Relaxed structures: P-4m2 Ga2AsP(100) [zincblende (110)] on Pnma Sb2S3(101)

3 cells of Ga2AsP(100) on 1 of Sb2S3(101), with [010] along [010]; the film is strained by −1.9% and −3.9% in the plane and +2.0% along its normal. The learned potential PET-MAD placed the film on the substrate, for up to three pairs of terminations. DFT then relaxed up to 6 Å on each side of the interface, with the rest of the substrate held and the rest of the film rigid, and the same atoms of each slab alone.

The interface (18 As, 36 Ga, 18 P, 36 S and 24 Sb atoms), relaxed in r2SCAN+rVV10:
132
Lattice="3.8389 0 0 0 16.0262 0 0 0 64" pbc="T T F"
S 2.878 14.323 7.452
S 0.963 11.507 8.772
Sb 0.959 13.998 9.03
S 0.954 8.05 9.17
Sb 2.872 6.458 9.523
S 0.957 4.126 10.54
Sb 2.887 10.725 10.464
Sb 2.879 2.115 11.023
S 2.88 12.975 11.423
S 0.958 0.448 11.808
S 2.874 6.793 11.983
S 0.963 10.221 12.549
Sb 0.95 5.087 12.803
S 2.881 3.066 13.28
Sb 0.956 12.537 13.382
Sb 0.96 0.814 14.319
S 2.879 15.173 14.458
Sb 2.879 9.296 14.778
S 2.879 11.801 15.104
S 2.879 6.206 15.431
S 0.96 9.19 16.448
S 0.96 3.594 16.775
Sb 0.96 6.1 17.101
S 0.96 0.222 17.421
Sb 2.879 14.581 17.56
Sb 2.879 2.832 18.484
S 0.96 12.333 18.567
Sb 2.879 10.304 19.036
S 2.879 5.137 19.368
S 0.96 8.61 19.831
S 2.879 14.956 20.059
S 0.96 2.402 20.522
Sb 0.96 13.263 20.854
S 2.879 11.233 21.324
Sb 0.96 4.708 21.406
Sb 0.96 8.985 22.33
S 2.879 7.317 22.469
Sb 2.879 1.44 22.79
S 2.879 3.946 23.115
S 2.879 14.377 23.442
S 0.96 1.334 24.459
S 0.96 11.765 24.786
Sb 0.96 14.271 25.112
S 0.96 8.393 25.432
Sb 2.879 6.726 25.571
Sb 2.879 10.991 26.479
S 0.961 4.448 26.681
Sb 2.882 2.418 27.212
S 2.878 13.313 27.32
S 0.962 0.744 28.072
S 2.88 7.109 28.081
S 0.957 10.597 28.489
Sb 0.96 5.438 28.916
Sb 0.955 12.91 29.349
S 2.88 3.433 29.448
Sb 0.963 1.075 30.571
Sb 2.873 9.689 30.816
S 2.882 15.475 30.791
S 2.876 12.145 31.036
S 0.952 9.357 32.458
P 2.86 1.412 34.07
P 2.863 6.769 34.06
P 2.863 12.229 34.183
Ga 0.944 10.947 34.395
Ga 0.943 5.646 34.645
Ga 0.941 0.247 34.652
Ga 2.861 2.495 36.209
Ga 2.862 7.883 36.197
As 0.942 9.32 36.216
As 0.941 3.925 36.291
Ga 2.862 13.169 36.291
As 0.942 14.61 36.343
P 2.861 6.642 38.245
P 2.861 1.296 38.266
Ga 0.942 5.312 38.296
Ga 0.942 10.616 38.265
P 2.861 11.945 38.304
Ga 0.942 16 38.308
Ga 2.861 2.531 40.278
As 0.941 3.941 40.279
Ga 2.861 7.873 40.278
As 0.941 9.283 40.279
Ga 2.861 13.216 40.278
As 0.941 14.625 40.279
P 2.863 1.269 42.273
Ga 0.944 5.288 42.275
P 2.863 6.611 42.273
Ga 0.944 10.63 42.275
P 2.863 11.953 42.273
Ga 0.944 15.972 42.275
Ga 2.861 2.531 44.269
As 0.941 3.941 44.27
Ga 2.861 7.873 44.269
As 0.941 9.283 44.27
Ga 2.861 13.216 44.269
As 0.941 14.625 44.27
P 2.863 1.269 46.264
Ga 0.944 5.288 46.266
P 2.863 6.611 46.264
Ga 0.944 10.63 46.266
P 2.863 11.953 46.264
Ga 0.944 15.972 46.266
Ga 2.861 2.531 48.26
As 0.941 3.941 48.261
Ga 2.861 7.873 48.26
As 0.941 9.283 48.261
Ga 2.861 13.216 48.26
As 0.941 14.625 48.261
P 2.863 1.269 50.255
Ga 0.944 5.288 50.257
P 2.863 6.611 50.255
Ga 0.944 10.63 50.257
P 2.863 11.953 50.255
Ga 0.944 15.972 50.257
Ga 2.861 2.551 52.215
Ga 2.861 7.893 52.215
Ga 2.861 13.235 52.215
As 0.941 3.975 52.285
As 0.941 9.317 52.285
As 0.941 14.659 52.285
P 2.86 1.276 54.193
P 2.86 6.618 54.193
P 2.86 11.96 54.193
Ga 0.942 5.287 54.367
Ga 0.942 10.629 54.367
Ga 0.942 15.971 54.367
Ga 2.855 2.958 55.793
Ga 2.855 8.3 55.793
Ga 2.855 13.642 55.793
As 0.935 4.14 56.551
As 0.935 9.482 56.551
As 0.935 14.825 56.551

The strained slab of P-4m2 Ga2AsP(100) [zincblende (110)] alone (18 As, 36 Ga and 18 P atoms), relaxed in r2SCAN+rVV10:
72
Lattice="3.8389 0 0 0 16.0262 0 0 0 35.84" pbc="T T F"
P 2.857 1.472 6.678
P 2.858 6.814 6.678
P 2.858 12.157 6.678
Ga 0.938 0.326 7.241
Ga 0.938 5.668 7.241
Ga 0.939 11.01 7.241
Ga 2.859 2.504 8.817
Ga 2.859 7.846 8.817
Ga 2.859 13.188 8.818
As 0.939 3.937 8.887
As 0.94 9.279 8.887
As 0.94 14.621 8.887
P 2.858 1.286 10.864
Ga 0.939 5.301 10.891
P 2.858 6.628 10.864
Ga 0.939 10.643 10.891
P 2.858 11.97 10.864
Ga 0.939 15.985 10.891
Ga 2.858 2.53 12.873
As 0.938 3.939 12.874
Ga 2.858 7.872 12.873
As 0.938 9.281 12.874
Ga 2.858 13.214 12.873
As 0.938 14.623 12.874
P 2.86 1.267 14.868
Ga 0.941 5.286 14.87
P 2.86 6.609 14.868
Ga 0.941 10.628 14.87
P 2.86 11.951 14.868
Ga 0.941 15.97 14.87
Ga 2.858 2.53 16.865
As 0.938 3.939 16.866
Ga 2.858 7.872 16.865
As 0.938 9.281 16.866
Ga 2.858 13.214 16.865
As 0.938 14.623 16.866
P 2.86 1.267 18.859
Ga 0.941 5.286 18.861
P 2.86 6.609 18.859
Ga 0.941 10.628 18.861
P 2.86 11.951 18.859
Ga 0.941 15.97 18.861
Ga 2.858 2.53 20.856
As 0.938 3.939 20.857
Ga 2.858 7.872 20.856
As 0.938 9.281 20.857
Ga 2.858 13.214 20.856
As 0.938 14.623 20.857
P 2.86 1.267 22.851
Ga 0.941 5.286 22.852
P 2.86 6.609 22.851
Ga 0.941 10.628 22.852
P 2.86 11.951 22.851
Ga 0.941 15.97 22.852
Ga 2.858 2.55 24.81
Ga 2.858 7.892 24.81
Ga 2.858 13.234 24.81
As 0.938 3.973 24.881
As 0.938 9.315 24.881
As 0.938 14.657 24.881
P 2.856 1.274 26.788
P 2.856 6.617 26.788
P 2.856 11.959 26.788
Ga 0.938 5.285 26.963
Ga 0.938 10.627 26.963
Ga 0.938 15.969 26.963
Ga 2.852 2.956 28.388
Ga 2.852 8.298 28.388
Ga 2.852 13.64 28.388
As 0.932 4.139 29.147
As 0.932 9.481 29.147
As 0.932 14.823 29.147

The interface (18 As, 36 Ga, 18 P, 36 S and 24 Sb atoms), relaxed in r2SCAN+rVV10:
132
Lattice="3.8389 0 0 0 16.0262 0 0 0 64" pbc="T T F"
S 2.878 14.323 7.486
S 0.963 11.507 8.806
Sb 0.959 13.998 9.063
S 0.954 8.05 9.204
Sb 2.872 6.458 9.556
Sb 2.887 10.725 10.497
S 0.957 4.126 10.574
Sb 2.879 2.115 11.057
S 2.88 12.975 11.457
S 0.958 0.448 11.842
S 2.874 6.793 12.017
S 0.963 10.221 12.582
Sb 0.95 5.087 12.836
S 2.881 3.066 13.314
Sb 0.956 12.537 13.416
Sb 0.96 0.814 14.353
S 2.879 15.173 14.492
Sb 2.879 9.296 14.812
S 2.879 11.801 15.138
S 2.879 6.206 15.464
S 0.96 9.19 16.482
S 0.96 3.594 16.808
Sb 0.96 6.1 17.134
S 0.96 0.222 17.454
Sb 2.879 14.581 17.593
Sb 2.879 2.832 18.517
S 0.96 12.333 18.6
Sb 2.879 10.304 19.069
S 2.879 5.137 19.402
S 0.96 8.61 19.865
S 2.879 14.956 20.092
S 0.96 2.402 20.555
Sb 0.96 13.263 20.888
Sb 0.96 4.708 21.44
S 2.879 11.233 21.357
Sb 0.96 8.985 22.364
S 2.879 7.317 22.503
Sb 2.879 1.44 22.823
S 2.879 3.946 23.149
S 2.879 14.377 23.476
S 0.96 1.334 24.493
S 0.96 11.765 24.82
Sb 0.96 14.271 25.146
S 0.96 8.393 25.466
Sb 2.879 6.726 25.605
Sb 2.881 10.985 26.515
S 0.959 4.454 26.711
Sb 2.88 2.42 27.237
S 2.881 13.318 27.333
S 0.959 0.749 28.099
S 2.879 7.114 28.119
S 0.963 10.609 28.529
Sb 0.958 5.443 28.947
Sb 0.962 12.935 29.351
S 2.879 3.436 29.474
Sb 0.957 1.097 30.596
S 2.877 15.502 30.829
Sb 2.893 9.738 30.93
S 2.883 12.196 31.037
S 0.975 9.509 32.584
As 2.91 6.911 34.032
As 2.914 1.613 34.054
As 2.911 12.492 34.169
Ga 0.991 11.117 34.564
Ga 0.995 0.41 34.832
Ga 0.99 5.766 34.826
Ga 2.914 2.794 36.248
Ga 2.912 8.172 36.197
P 0.993 9.518 36.315
Ga 2.913 13.49 36.343
P 0.994 4.12 36.433
P 0.993 14.833 36.482
As 2.912 1.514 38.336
As 2.913 6.866 38.299
Ga 0.993 0.098 38.428
Ga 0.994 5.433 38.408
Ga 0.993 10.725 38.359
As 2.913 12.156 38.366
Ga 2.913 2.823 40.368
P 0.994 4.146 40.367
Ga 2.913 8.165 40.368
P 0.994 9.488 40.367
Ga 2.913 13.507 40.368
P 0.994 14.83 40.367
Ga 0.991 0.067 42.363
As 2.911 1.476 42.364
Ga 0.991 5.409 42.363
As 2.911 6.818 42.364
Ga 0.991 10.751 42.363
As 2.911 12.16 42.364
Ga 2.913 2.823 44.36
P 0.994 4.146 44.358
Ga 2.913 8.165 44.36
P 0.994 9.488 44.358
Ga 2.913 13.507 44.36
P 0.994 14.83 44.358
Ga 0.991 0.067 46.354
As 2.911 1.476 46.355
Ga 0.991 5.409 46.354
As 2.911 6.818 46.355
Ga 0.991 10.751 46.354
As 2.911 12.16 46.355
P 0.994 4.146 48.349
P 0.994 9.488 48.349
P 0.994 14.83 48.349
Ga 2.913 2.823 48.351
Ga 2.913 8.165 48.351
Ga 2.913 13.507 48.351
Ga 0.991 0.067 50.345
As 2.911 1.476 50.346
Ga 0.991 5.409 50.345
As 2.911 6.818 50.346
Ga 0.991 10.751 50.345
As 2.911 12.16 50.346
Ga 2.912 2.84 52.324
P 0.991 4.166 52.345
Ga 2.912 8.182 52.324
P 0.991 9.508 52.345
Ga 2.912 13.524 52.324
P 0.991 14.85 52.345
As 2.908 1.475 54.321
As 2.908 6.817 54.321
As 2.908 12.159 54.321
Ga 0.99 0.05 54.39
Ga 0.99 5.392 54.39
Ga 0.99 10.734 54.39
Ga 2.907 3.2 55.97
Ga 2.907 8.542 55.97
Ga 2.907 13.884 55.97
P 0.987 4.345 56.525
P 0.987 9.687 56.525
P 0.987 15.029 56.525

The strained slab of P-4m2 Ga2AsP(100) [zincblende (110)] alone (18 As, 36 Ga and 18 P atoms), relaxed in r2SCAN+rVV10:
72
Lattice="3.8389 0 0 0 16.0262 0 0 0 35.84" pbc="T T F"
As 2.915 1.668 6.679
As 2.914 7.01 6.679
As 2.914 12.352 6.679
Ga 0.995 0.486 7.448
Ga 0.995 5.827 7.449
Ga 0.995 11.17 7.449
Ga 2.916 2.809 8.868
Ga 2.917 8.152 8.869
Ga 2.916 13.494 8.868
P 0.997 4.146 9.041
P 0.997 9.488 9.041
P 0.997 14.831 9.041
Ga 0.997 0.075 11.029
As 2.916 1.505 10.951
Ga 0.997 5.417 11.03
As 2.916 6.847 10.951
Ga 0.997 10.76 11.03
As 2.916 12.189 10.951
Ga 2.916 2.817 12.992
P 0.996 4.141 12.99
Ga 2.916 8.16 12.992
P 0.996 9.483 12.99
Ga 2.916 13.502 12.992
P 0.996 14.825 12.99
Ga 0.994 0.061 14.986
As 2.913 1.471 14.987
Ga 0.994 5.404 14.986
As 2.913 6.813 14.987
Ga 0.994 10.745 14.986
As 2.913 12.155 14.987
Ga 2.916 2.817 16.983
P 0.996 4.141 16.981
Ga 2.916 8.16 16.983
P 0.996 9.483 16.981
Ga 2.916 13.502 16.983
P 0.996 14.825 16.981
Ga 0.994 0.061 18.977
As 2.913 1.471 18.978
Ga 0.994 5.404 18.977
As 2.913 6.813 18.978
Ga 0.994 10.745 18.977
As 2.913 12.155 18.978
Ga 2.916 2.817 20.974
P 0.996 4.141 20.972
Ga 2.916 8.16 20.974
P 0.996 9.483 20.972
Ga 2.916 13.502 20.974
P 0.996 14.825 20.972
Ga 0.994 0.061 22.968
As 2.913 1.471 22.969
Ga 0.994 5.404 22.968
As 2.913 6.813 22.969
Ga 0.994 10.745 22.968
As 2.913 12.155 22.969
Ga 2.914 2.835 24.948
Ga 2.914 8.177 24.948
Ga 2.914 13.519 24.948
P 0.994 4.161 24.968
P 0.994 9.503 24.968
P 0.994 14.845 24.968
As 2.911 1.47 26.945
As 2.911 6.811 26.945
As 2.911 12.154 26.945
Ga 0.993 0.045 27.013
Ga 0.993 5.387 27.013
Ga 0.993 10.729 27.013
Ga 2.91 3.195 28.593
Ga 2.91 8.537 28.593
Ga 2.91 13.879 28.593
P 0.99 4.34 29.148
P 0.99 9.682 29.148
P 0.99 15.024 29.148
